Relaxed structures from a DFT study of the aqueous equilibrium [Cu(H2O)4]⁺ + C7H5O2⁻ ⇌ [Cu(C7H5O2)(H2O)] + 3 H2O; ligand, in any protonation state: benzoate

They can include metastable forms and fragments. Learned potentials proposed many of the starting structures.

A dissolved species (7 C, 1 Cu, 9 H and 4 O atoms, singlet), relaxed in B3LYP-D4 in a continuum of water:
21
pbc="F F F"
Cu 1.19 -1.566 -2.37
O -0.658 -1.559 0.175
C -0.058 -0.479 -0.045
C -0.271 0.684 0.883
C 0.403 1.9 0.68
C 0.199 2.974 1.549
C -0.681 2.844 2.629
C -1.358 1.637 2.837
C -1.153 0.562 1.97
O 0.744 -0.285 -1.027
H 1.088 2 -0.163
H 0.729 3.915 1.383
H -0.84 3.685 3.31
H -2.047 1.532 3.679
H -1.678 -0.381 2.131
O -0.086 -3.446 -1.636
O 2.011 -2.471 -3.908
H 1.509 -3.234 -4.242
H -0.847 -3.567 -2.225
H 2.205 -1.922 -4.685
H -0.4 -2.823 -0.926

A dissolved species (7 C, 1 Cu, 7 H and 3 O atoms, singlet), relaxed in B3LYP-D4 in a continuum of water:
18
pbc="F F F"
Cu 1.511 1.787 2.614
O 0.885 1.065 1.005
C 0.019 0.106 1.015
C -0.397 -0.412 -0.335
C -1.329 -1.46 -0.422
C -1.722 -1.954 -1.668
C -1.188 -1.405 -2.84
C -0.261 -0.36 -2.761
C 0.133 0.134 -1.516
O -0.46 -0.384 2.054
H -1.743 -1.887 0.493
H -2.446 -2.77 -1.725
H -1.495 -1.792 -3.814
H 0.158 0.071 -3.674
H 0.856 0.949 -1.454
O 2.176 2.564 4.241
H 2.272 3.532 4.236
H 3.031 2.217 4.55

A dissolved species (7 C, 1 Cu, 11 H and 5 O atoms, singlet), relaxed in B3LYP-D4 in a continuum of water:
24
pbc="F F F"
Cu -1.387 1.261 1.95
O 1.317 0.901 0.36
C 0.454 0.019 0.113
C 0.765 -1.042 -0.91
C 2.004 -1.042 -1.572
C 2.297 -2.022 -2.523
C 1.356 -3.013 -2.821
C 0.119 -3.021 -2.165
C -0.174 -2.04 -1.215
O -0.689 -0.046 0.676
H 2.737 -0.268 -1.339
H 3.264 -2.013 -3.032
H 1.586 -3.781 -3.565
H -0.618 -3.793 -2.395
H -1.138 -2.045 -0.703
O -2.413 1.797 3.62
O -2.219 3.045 0.678
O 0.591 2.601 2.297
H 0.962 2 1.594
H -3.028 1.129 3.962
H -2.954 2.594 3.489
H -1.498 3.692 0.62
H -2.36 2.761 -0.239
H 1.024 2.326 3.119

A dissolved species with 12 outer waters (7 C, 1 Cu, 35 H and 17 O atoms, singlet), relaxed in B3LYP-D4 in a continuum of water:
60
pbc="F F F"
Cu -0.349 -0.237 1.346
O 2.268 -0.595 -0.331
C 1.469 -1.562 -0.479
C 1.739 -2.571 -1.557
C 2.786 -2.36 -2.469
C 3.032 -3.284 -3.487
C 2.239 -4.431 -3.6
C 1.199 -4.652 -2.69
C 0.948 -3.726 -1.675
O 0.427 -1.725 0.237
H 3.404 -1.466 -2.38
H 3.846 -3.109 -4.195
H 2.433 -5.155 -4.395
H 0.581 -5.549 -2.771
H 0.14 -3.903 -0.966
O -1.625 -0.053 2.954
O -1.366 1.173 -0.124
O 1.51 1.086 1.649
H 1.928 0.529 0.944
H -2.433 -0.539 2.662
H -1.892 0.901 3.022
H -0.967 2.021 0.181
H -1.13 1.062 -1.076
H 1.888 0.792 2.515
O -2.282 2.57 2.868
H -1.529 2.937 2.341
H -2.328 3.103 3.677
O 0.052 -0.977 4.919
H -0.269 -0.7 5.79
H -0.624 -0.651 4.277
O 0.929 5.225 -0.205
H 1.507 5.814 0.303
H 1.535 4.736 -0.82
O -0.779 0.705 -2.752
H -1.249 1.285 -3.369
H -1.178 -0.198 -2.872
O 2.57 3.811 -1.855
H 2.708 4.22 -2.723
H 2.302 2.873 -2.05
O -3.918 1.394 0.789
H -3.663 1.883 1.595
H -3.051 1.317 0.317
O -2.167 -2.568 -0.339
H -1.239 -2.345 -0.105
H -2.725 -2.08 0.305
O -3.71 -1.187 1.598
H -4.527 -1.572 1.949
H -3.946 -0.272 1.286
O -1.881 -1.757 -2.923
H -2.734 -1.751 -3.382
H -2.085 -2.04 -1.994
O 1.924 1.239 -2.399
H 2.151 0.62 -1.671
H 0.974 1.054 -2.576
O 2.381 0.206 4.089
H 2.599 0.931 4.693
H 1.556 -0.2 4.458
O -0.17 3.202 1.255
H 0.233 3.969 0.779
H 0.558 2.56 1.432

A dissolved species with 12 outer waters (7 C, 1 Cu, 33 H and 16 O atoms, singlet), relaxed in B3LYP-D4 in a continuum of water:
57
pbc="F F F"
Cu -1.449 -0.202 0.212
O 0.069 2.038 1.556
C -1.109 2.351 1.263
C -1.614 3.729 1.555
C -0.761 4.674 2.149
C -1.22 5.963 2.422
C -2.536 6.32 2.104
C -3.391 5.383 1.512
C -2.934 4.093 1.239
O -1.937 1.544 0.699
H 0.264 4.391 2.395
H -0.551 6.693 2.884
H -2.895 7.33 2.317
H -4.419 5.66 1.264
H -3.6 3.362 0.78
O 1.522 1.409 -0.783
O -0.981 -1.96 -0.314
H -0.651 -2.019 -1.256
H 1.877 0.493 -0.855
H -1.627 -2.706 -0.12
H 1.072 1.479 0.083
O -0.942 -4.336 2.627
H -0.201 -3.742 2.363
H -0.558 -5.242 2.653
O -2.549 2.254 -2.05
H -1.737 1.823 -2.399
H -2.475 2.129 -1.085
O -2.553 -3.904 0.494
H -2.001 -4.157 1.284
H -2.57 -4.69 -0.072
O 1.969 1.436 -4.653
H 1.693 1.165 -5.542
H 1.166 1.318 -4.087
O 3.992 -0.083 -3.576
H 3.28 0.444 -4.02
H 4.266 -0.741 -4.234
O 0.961 -2.554 1.614
H 0.984 -1.702 2.118
H 0.358 -2.363 0.862
O 3.386 -2.8 0.384
H 2.523 -2.78 0.874
H 3.497 -3.72 0.103
O 0.946 -0.171 2.957
H 1.826 0.108 3.252
H 0.615 0.577 2.406
O 2.459 -1.074 -1.536
H 2.894 -1.717 -0.925
H 3.117 -0.808 -2.224
O 0.144 -1.744 -2.676
H 0.218 -2.438 -3.347
H 1.064 -1.593 -2.316
O -0.147 1.066 -2.909
H -0.203 0.087 -2.931
H 0.399 1.25 -2.101
O 0.037 -6.954 2.719
H 0.953 -7.015 3.032
H 0.057 -7.354 1.835
